Relaxed structures: Pm-3m BaZrO3(100) on I41/amd Mg2NF(001)

1 cell of BaZrO3(100) on 1 of Mg2NF(001), with [001] along [100]; the film is strained by −0.9% and −0.9% in the plane and +0.7% along its normal. The learned potential PET-MAD placed the film on the substrate, for up to three pairs of terminations. DFT then relaxed up to 6 Å on each side of the interface, with the rest of the substrate held and the rest of the film rigid, and the same atoms of each slab alone.

The interface (5 Ba, 8 F, 16 Mg, 8 N, 15 O and 5 Zr atoms), relaxed in r2SCAN+rVV10:
57
Lattice="4.1561 0 0 0 4.1561 0 0 0 51.84" pbc="T T F"
Mg 2.074 2.078 6.529
F 4.154 2.078 6.59
N 2.074 0 6.859
Mg 4.153 4.154 7.117
Mg 2.076 4.155 8.956
N 4.155 0 9.332
F 2.077 2.076 9.389
Mg 4.154 2.077 9.721
Mg 0 0 11.463
F 2.078 0 11.832
N 0 2.078 11.832
Mg 2.078 2.078 12.2
Mg 0 2.078 13.96
F 0 0 14.328
N 2.078 2.078 14.328
Mg 2.078 0 14.697
Mg 2.078 2.078 16.456
N 2.078 0 16.825
F 0 2.078 16.825
Mg 0 0 17.194
Mg 2.078 0 18.953
N 0 0 19.322
F 2.078 2.078 19.322
Mg 0 2.078 19.69
Mg 0.001 0 21.491
N 0.001 2.079 21.782
F 2.079 0.001 21.996
Mg 2.079 2.079 22.112
F 0.002 0.002 23.973
Mg 0.002 2.079 24.039
N 2.08 2.079 24.206
Mg 2.079 0.002 24.313
O 0.002 2.079 26.348
O 2.08 0.002 26.353
Zr 2.08 2.08 26.4
Ba 0.003 0.004 28.45
O 2.08 2.079 28.492
O 2.081 0.002 30.587
O 0.003 2.079 30.592
Zr 2.081 2.081 30.596
Ba 0.003 0.002 32.7
O 2.081 2.08 32.7
O 2.081 0.002 34.811
O 0.003 2.08 34.811
Zr 2.081 2.08 34.811
Ba 0.003 0.002 36.923
O 2.081 2.08 36.923
O 2.081 0.002 39.034
O 0.003 2.08 39.034
Zr 2.081 2.08 39.034
Ba 0.003 0.001 41.113
O 2.081 2.08 41.132
O 0 2.073 43.267
Zr 2.08 2.079 43.29
O 2.077 4.156 43.267
Ba 0.009 0.004 45.207
O 2.073 2.075 45.341

The strained slab of Pm-3m BaZrO3(100) alone (5 Ba, 15 O and 5 Zr atoms), relaxed in r2SCAN+rVV10:
25
Lattice="4.1561 0 0 0 4.1561 0 0 0 32" pbc="T T F"
O 2.086 0.002 6.56
O 0.007 2.078 6.559
Zr 2.082 2.081 6.592
Ba 0.005 0.004 8.519
O 2.084 2.08 8.587
O 2.084 0.003 10.707
O 0.005 2.079 10.705
Zr 2.082 2.082 10.714
Ba 0.005 0.004 12.8
O 2.083 2.083 12.8
O 2.083 0.004 14.912
O 0.005 2.083 14.912
Zr 2.083 2.083 14.912
Ba 0.005 0.004 17.023
O 2.083 2.083 17.023
O 2.083 0.004 19.135
O 0.005 2.083 19.135
Zr 2.083 2.083 19.135
Ba 0.005 0.003 21.214
O 2.083 2.082 21.233
O 2.079 0.002 23.367
O 0.002 2.075 23.367
Zr 2.083 2.082 23.39
Ba 0.011 0.006 25.308
O 2.075 2.077 25.441

The interface (5 Ba, 8 F, 16 Mg, 8 N, 15 O and 5 Zr atoms), relaxed in r2SCAN+rVV10:
57
Lattice="4.1561 0 0 0 4.1561 0 0 0 53.76" pbc="T T F"
Mg 2.074 2.078 7.208
F 4.154 2.078 7.27
N 2.074 0 7.539
Mg 4.153 4.154 7.796
Mg 2.076 4.155 9.635
N 4.155 0 10.011
F 2.077 2.076 10.068
Mg 4.154 2.077 10.4
Mg 0 0 12.143
F 2.078 0 12.511
N 0 2.078 12.511
Mg 2.078 2.078 12.88
Mg 0 2.078 14.639
F 0 0 15.008
N 2.078 2.078 15.008
Mg 2.078 0 15.377
Mg 2.078 2.078 17.136
N 2.078 0 17.505
F 0 2.078 17.505
Mg 0 0 17.873
Mg 2.078 0 19.632
N 0 0 20.001
F 2.078 2.078 20.001
Mg 0 2.078 20.37
Mg 4.155 0 22.11
F 2.077 0.001 22.385
N 4.155 2.078 22.527
Mg 2.077 2.079 22.92
Mg 4.155 2.079 24.626
N 2.077 2.079 25.066
F 4.154 0.002 25.497
Mg 2.075 0.002 25.702
O 2.074 0.002 27.712
Ba 4.146 2.081 27.818
Zr 2.071 0.003 29.792
O 4.149 0.003 29.803
O 2.072 2.081 29.821
O 2.071 0.003 31.92
Ba 4.148 2.081 31.939
Zr 2.071 0.003 34.025
O 4.149 0.003 34.025
O 2.071 2.081 34.025
O 2.071 0.003 36.136
Ba 4.149 2.081 36.136
Zr 2.071 0.003 38.248
O 4.149 0.003 38.248
O 2.071 2.081 38.248
O 2.071 0.003 40.359
Ba 4.149 2.081 40.359
Zr 2.068 0.002 42.446
O 4.15 0.002 42.455
O 2.075 2.08 42.453
O 2.073 0.001 44.574
Ba 4.146 2.079 44.642
Zr 2.068 0.001 46.569
O 2.076 2.078 46.599
O 4.152 4.154 46.601

The strained slab of Pm-3m BaZrO3(100) alone (5 Ba, 15 O and 5 Zr atoms), relaxed in r2SCAN+rVV10:
25
Lattice="4.1561 0 0 0 4.1561 0 0 0 32" pbc="T T F"
O 2.066 0.002 6.558
Ba 4.143 2.097 6.69
Zr 2.065 0.011 8.61
O 4.143 0.007 8.639
O 2.064 2.087 8.639
O 2.067 0.009 10.764
Ba 4.142 2.088 10.79
Zr 2.067 0.009 12.866
O 4.145 0.009 12.866
O 2.067 2.088 12.866
O 2.067 0.009 14.977
Ba 4.145 2.088 14.977
Zr 2.067 0.009 17.089
O 4.145 0.009 17.089
O 2.067 2.088 17.089
O 2.067 0.009 19.2
Ba 4.145 2.088 19.2
Zr 2.065 0.008 21.287
O 4.146 0.008 21.296
O 2.071 2.087 21.293
O 2.069 0.008 23.414
Ba 4.143 2.086 23.482
Zr 2.064 0.008 25.409
O 4.148 0.005 25.442
O 2.072 2.084 25.44
